Relaxed structures from a DFT study of the aqueous cleavage of the Si-N bond of Si(OSiH3)(NH2)2-NHSiH3 (a cluster model of silicon oxynitride) by F⁻; 3 further explicit waters

They can include metastable forms and fragments. Learned potentials proposed many of the starting structures.

The reactants' complex (1 F, 17 H, 3 N, 4 O and 3 Si atoms, charge -1, singlet), relaxed in B3LYP-D4 in a continuum of water:
28
pbc="F F F"
N 0.17 2.227 0.199
Si -0.353 0.678 0.743
N -2.031 0.611 0.347
O -0.066 0.429 2.349
Si -0.639 0.475 3.884
N 0.537 -0.581 0.013
Si 1.424 -1.826 0.811
F 0.362 -0.58 -2.883
O 2.058 -2.481 -3.333
O -2.224 -0.268 -2.424
O 0.703 2.032 -2.652
H 1.115 2.506 0.465
H -0.459 3.016 0.357
H -2.575 1.469 0.449
H -2.565 -0.164 0.742
H -2.08 0.117 3.91
H 0.127 -0.497 4.698
H -0.468 1.835 4.453
H 0.518 -0.622 -1.017
H 2.548 -1.301 1.631
H 1.989 -2.721 -0.231
H 0.578 -2.646 1.719
H 2.299 -2.816 -2.457
H 1.403 -1.75 -3.15
H -2.198 0.068 -1.498
H -1.27 -0.418 -2.642
H 0.605 1.055 -2.788
H 0.493 2.152 -1.697

The products' complex (1 F, 17 H, 3 N, 4 O and 3 Si atoms, charge -1, singlet), relaxed in B3LYP-D4 in a continuum of water:
28
pbc="F F F"
N 0.349 0.375 -1.396
Si 0.736 -1.229 -0.784
N -0.128 -1.922 0.584
O -0.361 -2.007 -1.942
Si -1.947 -2.09 -2.259
N 0.886 1.733 2.087
Si 1.947 3.074 1.805
F 1.838 -0.463 0.361
O -2.464 -0.496 1.277
O 2.071 -2.056 -1.424
O -1.334 1.867 0.287
H 1.077 1.078 -1.283
H -0.012 0.417 -2.347
H 0.38 -1.952 1.466
H -0.565 -2.828 0.421
H -2.682 -2.907 -1.252
H -2.591 -0.747 -2.297
H -2.152 -2.729 -3.588
H 1.169 0.854 1.637
H 2.099 3.225 0.337
H 1.326 4.294 2.379
H 3.311 2.941 2.393
H -2.221 0.405 0.969
H -1.65 -1.02 1.042
H 1.804 -2.632 -2.154
H 0.613 1.55 3.054
H -0.662 1.946 1.008
H -0.834 1.318 -0.381

An intermediate (1 F, 17 H, 3 N, 4 O and 3 Si atoms, charge -1, singlet), relaxed in B3LYP-D4 in a continuum of water:
28
pbc="F F F"
N -1.021 1.902 -0.746
Si 0.068 0.59 -0.293
N -0.163 -0.992 -1.047
O -0.904 0.149 1.113
Si -2.393 -0.18 1.644
N 1.436 0.825 0.764
Si 1.424 0.542 2.457
F 1.098 1.028 -1.698
O 3.322 -0.556 -1.987
O -3.144 0.748 -2.137
O 2.047 -2.491 -0.36
H -1.509 2.362 0.021
H -0.635 2.614 -1.365
H 3.014 -1.307 -1.435
H -0.99 -1.513 -0.761
H -3.042 -1.265 0.852
H -3.289 1.009 1.582
H -2.328 -0.626 3.062
H 2.321 1.105 0.348
H 1.123 -0.857 2.865
H 0.522 1.431 3.24
H 2.808 0.827 2.944
H -0.093 -1.017 -2.063
H 2.566 0.068 -1.945
H -2.369 1.154 -1.648
H -3.01 -0.207 -2.046
H 1.941 -3.358 -0.779
H 1.201 -1.987 -0.582

An intermediate (1 F, 17 H, 3 N, 4 O and 3 Si atoms, charge -1, singlet), relaxed in B3LYP-D4 in a continuum of water:
28
pbc="F F F"
N 1.742 -0.615 -1.423
Si 1.173 -0.171 0.166
N 0.133 -1.149 1.113
O 1.566 1.371 0.724
Si 2.594 1.958 1.854
N -0.437 0.681 -0.675
Si -1.256 1.925 0.313
F 2.568 -0.875 0.906
O -0.128 -2.678 -2.272
O -3.113 -1.161 0.933
O -2.229 -1.265 -1.487
H 1.516 -0.034 -2.228
H 2.714 -0.91 -1.485
H -0.882 -1.175 1.061
H 0.507 -1.816 1.779
H 4.013 1.83 1.434
H 2.422 1.276 3.163
H 2.286 3.399 2.03
H -0.127 1.137 -1.54
H -1.223 1.555 1.74
H -2.667 2.005 -0.138
H -0.605 3.23 0.078
H -0.963 -2.177 -2.019
H 0.589 -2.065 -1.984
H -3.406 -2.052 1.17
H -1.129 -0.061 -1.003
H -2.822 -1.227 -0.047
H -2.835 -0.936 -2.165

A reactant or product on its own (11 H, 3 N, 1 O and 3 Si atoms, singlet), relaxed in B3LYP-D4 in a continuum of water:
18
pbc="F F F"
N -0.035 -0.396 -2.389
Si -0.227 -0.539 -0.695
N -1.629 -1.474 -0.46
N 1.04 -1.217 0.255
Si 2.023 -0.392 1.412
O -0.251 1.017 -0.133
Si -1.161 2.187 0.565
H -0.049 -1.234 -2.967
H 0.623 0.284 -2.763
H -2.465 -1.341 -1.025
H -1.845 -1.887 0.443
H 1.264 -2.199 0.098
H 1.221 0.198 2.516
H 2.969 -1.38 1.99
H 2.813 0.718 0.814
H -0.248 3.176 1.188
H -2.047 1.609 1.606
H -1.997 2.869 -0.455

A reactant or product on its own (1 F, 7 H, 2 N, 1 O and 2 Si atoms, singlet), relaxed in B3LYP-D4 in a continuum of water:
13
pbc="F F F"
N 1.15 -1.72 0.094
Si 0.113 -0.576 0.782
N 1.005 0.664 1.496
F -0.794 -1.446 1.816
O -1.021 0.112 -0.171
Si -1.329 1.044 -1.492
H 1.912 -1.432 -0.516
H 0.835 -2.664 -0.118
H 0.604 1.581 1.678
H 1.814 0.477 2.083
H -0.663 0.467 -2.685
H -2.795 1.07 -1.699
H -0.829 2.422 -1.268
